Relaxed structures: R-3m BaTiF6(11-20) on R-3 BaSnF6(11-20)

1 cell of BaTiF6(11-20) on 1 of BaSnF6(11-20), with [1-10-1] along [1-10-1]; the film is strained by +2.0% and −0.4% in the plane and −0.1% along its normal. The learned potential PET-MAD placed the film on the substrate, for up to three pairs of terminations. DFT then relaxed up to 6 Å on each side of the interface, with the rest of the substrate held and the rest of the film rigid, and the same atoms of each slab alone.

The interface (10 Ba, 60 F, 5 Sn and 5 Ti atoms), relaxed in r2SCAN+rVV10:
80
Lattice="4.8797 0 0 -1.2212 6.3382 0 0 0 50.4" pbc="T T F"
F 0.851 2.129 7.252
F 3.311 3.863 7.56
F 1.042 4.99 8.239
Sn 1.802 3.184 8.603
Ba -1.204 6.325 8.825
F 2.617 1.412 9.041
F 0.311 2.666 9.811
F 2.727 4.037 10.163
F 0.281 5.479 10.922
F 4.01 0.502 11.343
F 1.764 1.794 11.994
Ba 4.259 3.169 12.359
Sn 1.22 6.334 12.439
F 1.898 4.525 12.839
F -0.356 5.825 13.511
F 3.391 0.873 13.926
F 0.878 2.297 14.582
F 3.403 3.682 14.997
F 1.15 4.983 15.669
Ba 0 0 16.084
Sn 1.829 3.169 16.084
F 2.508 1.356 16.499
F 0.255 2.656 17.171
F 2.781 4.042 17.586
F 0.267 5.466 18.242
F 4.014 0.513 18.657
F 1.761 1.814 19.329
Sn 2.441 0.005 19.737
Ba -0.611 3.175 19.75
F 1.896 4.539 20.165
F -0.337 5.839 20.842
F 3.39 0.867 21.239
F 0.863 2.325 21.941
F 3.389 3.704 22.328
F 1.141 4.981 23.072
Ba 0.001 0.01 23.446
Sn 1.841 3.173 23.428
F 2.523 1.366 23.808
F 0.312 2.653 24.566
F 2.823 4.007 24.92
F 0.236 5.606 25.701
F 3.869 0.501 25.985
F 1.743 1.724 26.851
Ti 2.459 0.003 27.102
Ba -0.606 3.18 27.122
F 1.913 4.621 27.38
F -0.149 5.85 28.27
F 3.479 0.731 28.493
F 0.738 2.506 29.443
F 3.162 3.723 29.551
F 1.124 4.886 30.674
Ba 0.012 0.016 30.76
Ti 1.869 3.168 30.783
F 2.56 1.44 30.886
F 0.627 2.612 32.069
F 3.053 3.84 32.069
F 3.663 0.671 33.151
F 0.017 5.782 33.151
Ti 2.45 0.057 34.444
F 1.727 1.789 34.444
Ba -0.6 3.226 34.444
F 1.952 4.664 34.444
F 3.663 0.671 35.737
F 0.017 5.781 35.737
F 0.627 2.613 36.819
F 3.053 3.84 36.82
Ba 0.011 0.057 38.113
F 2.563 1.495 38.113
Ti 1.84 3.226 38.113
F 1.117 4.958 38.113
F 0.634 2.616 39.398
F 3.043 3.836 39.401
F 3.613 0.693 40.531
F 0.076 5.763 40.525
Ba -0.597 3.228 41.695
Ti 2.453 0.057 41.903
F 1.596 1.748 41.891
F 2.085 4.702 41.896
F 3.606 0.837 43.094
F 0.071 5.611 43.086

The strained slab of R-3m BaTiF6(11-20) alone (5 Ba, 30 F and 5 Ti atoms), relaxed in r2SCAN+rVV10:
40
Lattice="4.8797 0 0 -1.2212 6.3382 0 0 0 30.72" pbc="T T F"
F 3.616 0.851 6.721
F 0.072 5.595 6.718
Ti 2.451 0.057 7.89
F 1.585 1.74 7.912
F 2.097 4.712 7.921
Ba -0.599 3.225 8.15
F 3.599 0.706 9.275
F 0.076 5.751 9.271
F 0.642 2.602 10.422
F 3.043 3.846 10.424
Ba 0.009 0.056 11.631
F 2.572 1.51 11.714
Ti 1.84 3.226 11.734
F 1.107 4.942 11.707
F 0.626 2.615 13
F 3.052 3.843 13
F 3.662 0.674 14.082
F 0.016 5.784 14.082
Ti 2.45 0.06 15.375
F 1.726 1.791 15.376
Ba -0.601 3.229 15.375
F 1.952 4.667 15.375
F 3.662 0.674 16.669
F 0.016 5.784 16.669
F 0.626 2.615 17.751
F 3.052 3.843 17.751
Ba 0.01 0.06 19.044
F 2.562 1.497 19.044
Ti 1.839 3.229 19.044
F 1.116 4.96 19.044
F 0.633 2.618 20.33
F 3.042 3.838 20.332
F 3.612 0.695 21.462
F 0.075 5.766 21.456
Ba -0.598 3.231 22.626
Ti 2.452 0.06 22.834
F 1.595 1.751 22.822
F 2.084 4.705 22.828
F 3.605 0.839 24.025
F 0.07 5.614 24.017
